Relaxed crystal structures

AgCrZrSe4 (Imma), relaxed in r2SCAN:
{"group": "Imma", "cell": {"a": 7.77, "b": 7.834, "c": 10.933}, "sites": [["Ag", "4e", 0, 0.25, 0.6361], ["Cr", "4c", 0.25, 0.25, 0.25], ["Zr", "4a", 0, 0, 0], ["Se", "8h", 0, 0.0338, 0.2453], ["Se", "8i", 0.2383, 0.25, 0.0132]]}

AgCrSnS4 (Imma), relaxed in r2SCAN:
{"group": "Imma", "cell": {"a": 7.307, "b": 7.539, "c": 10.454}, "sites": [["Ag", "4e", 0, 0.25, 0.6417], ["Cr", "4c", 0.25, 0.25, 0.25], ["Sn", "4a", 0, 0, 0], ["S", "8h", 0, 0.0351, 0.243], ["S", "8i", 0.2401, 0.25, 0.0164]]}

Ag2NiSnS4 (I-42m), relaxed in r2SCAN:
{"group": "I-42m", "cell": {"a": 5.517, "c": 11.667}, "sites": [["Ni", "2a", 0, 0, 0], ["Sn", "2b", 0, 0, 0.5], ["Ag", "4d", 0, 0.5, 0.25], ["S", "8i", 0.2355, 0.2355, 0.1117]]}

Ag2ZnSnS4 (I-42m), no spin, relaxed in r2SCAN:
{"group": "I-42m", "cell": {"a": 5.48, "c": 12.209}, "sites": [["Zn", "2a", 0, 0, 0], ["Sn", "2b", 0, 0, 0.5], ["Ag", "4d", 0, 0.5, 0.25], ["S", "8i", 0.2443, 0.2443, 0.1145]]}

Ag2ZnFe2S5 (Cc), relaxed in r2SCAN:
{"group": "Cc", "cell": {"a": 19.096, "b": 6.772, "c": 6.401, "beta": 90.03}, "sites": [["Zn", "4a", 0, 0.3343, 0], ["Fe", "4a", 0.1988, 0.3421, 0.0084], ["Fe", "4a", 0.3989, 0.3342, -0.0033], ["Ag", "4a", 0.5957, 0.3257, 0.0118], ["Ag", "4a", 0.801, 0.3266, 0.0118], ["S", "4a", 0.988, 0.3476, 0.3638], ["S", "4a", 0.1989, 0.3604, 0.3561], ["S", "4a", 0.4063, 0.3573, 0.3512], ["S", "4a", 0.6021, 0.3173, 0.4027], ["S", "4a", 0.7985, 0.3125, 0.4053]]}

Ag2CdFe2S5 (Cc), relaxed in r2SCAN:
{"group": "Cc", "cell": {"a": 19.416, "b": 6.913, "c": 6.501, "beta": 90.2}, "sites": [["Cd", "4a", 0, 0.3247, 0], ["Fe", "4a", 0.2021, 0.3402, -0.0063], ["Fe", "4a", 0.3946, 0.3371, -0.006], ["Ag", "4a", 0.6051, 0.3252, 0.0013], ["Ag", "4a", 0.7955, 0.3276, 0.0054], ["S", "4a", 0.9893, 0.3234, 0.3897], ["S", "4a", 0.2004, 0.3698, 0.3367], ["S", "4a", 0.3971, 0.3651, 0.3425], ["S", "4a", 0.6102, 0.3269, 0.3866], ["S", "4a", 0.7991, 0.3193, 0.3941]]}

Ag2CdFe2S5 (Cmc21), relaxed in r2SCAN:
{"group": "Cmc2_1", "cell": {"a": 3.842, "b": 34.663, "c": 6.52}, "sites": [["Ag", "4a", 0, 0.4652, 0.0065], ["Fe", "4a", 0, 0.0654, -0.011], ["Ag", "4a", 0, 0.6601, 0], ["Cd", "4a", 0, 0.2683, -0.0014], ["Fe", "4a", 0, 0.8716, -0.0099], ["S", "4a", 0, 0.4649, 0.3926], ["S", "4a", 0, 0.0709, 0.3327], ["S", "4a", 0, 0.6591, 0.3882], ["S", "4a", 0, 0.2715, 0.3806], ["S", "4a", 0, 0.8773, 0.3309]]}

Ag2CdFe2Se5 (Cmc21), relaxed in r2SCAN:
{"group": "Cmc2_1", "cell": {"a": 4.039, "b": 36.194, "c": 6.838}, "sites": [["Ag", "4a", 0, 0.4646, 0.0065], ["Fe", "4a", 0, 0.0654, -0.0123], ["Ag", "4a", 0, 0.6601, 0.0001], ["Cd", "4a", 0, 0.2676, 0.0008], ["Fe", "4a", 0, 0.8711, -0.0112], ["Se", "4a", 0, 0.4655, 0.3896], ["Se", "4a", 0, 0.0703, 0.3345], ["Se", "4a", 0, 0.6601, 0.3854], ["Se", "4a", 0, 0.2715, 0.3809], ["Se", "4a", 0, 0.8762, 0.333]]}

Ag2MgFe2S5 (Cmc21), relaxed in r2SCAN:
{"group": "Cmc2_1", "cell": {"a": 3.823, "b": 34.271, "c": 6.481}, "sites": [["Ag", "4a", 0, 0.4652, 0.0065], ["Fe", "4a", 0, 0.0669, -0.0093], ["Ag", "4a", 0, 0.6653, -0.0016], ["Mg", "4a", 0, 0.2672, -0.0058], ["Fe", "4a", 0, 0.8696, -0.0076], ["S", "4a", 0, 0.4641, 0.3942], ["S", "4a", 0, 0.0722, 0.3358], ["S", "4a", 0, 0.6617, 0.389], ["S", "4a", 0, 0.2665, 0.3642], ["S", "4a", 0, 0.875, 0.3348]]}

Ag2MgFe2S5 (Cm), relaxed in r2SCAN:
{"group": "Cm", "cell": {"a": 6.738, "b": 19.608, "c": 6.453, "beta": 89.36}, "sites": [["Ag", "2a", 0.333, 0, 0], ["Fe", "4b", 0.8377, 0.0993, -0.0066], ["Ag", "4b", 0.33, 0.2085, 0.0072], ["Ag", "2a", 0.6701, 0, 0.5132], ["Mg", "4b", 0.1644, 0.1016, 0.503], ["Fe", "4b", 0.6769, 0.1988, 0.5006], ["S", "2a", 0.3204, 0, 0.39], ["S", "4b", 0.8258, 0.1084, 0.3486], ["S", "4b", 0.3546, 0.2074, 0.3976], ["S", "2a", 0.6988, 0, 0.901], ["S", "4b", 0.1483, 0.105, 0.8799], ["S", "4b", 0.6752, 0.1867, 0.8431]]}

CaAg2Fe2S5 (Cmc21), relaxed in r2SCAN:
{"group": "Cmc2_1", "cell": {"a": 3.925, "b": 36.672, "c": 6.203}, "sites": [["Ag", "4a", 0, 0.4694, 0.0065], ["Fe", "4a", 0, 0.0634, 0.0029], ["Ag", "4a", 0, 0.6591, -0.0068], ["Ca", "4a", 0, 0.2735, -0.043], ["Fe", "4a", 0, 0.877, 0.0044], ["S", "4a", 0, 0.4641, 0.4095], ["S", "4a", 0, 0.0671, 0.361], ["S", "4a", 0, 0.6503, 0.4028], ["S", "4a", 0, 0.2745, 0.4133], ["S", "4a", 0, 0.8806, 0.361]]}
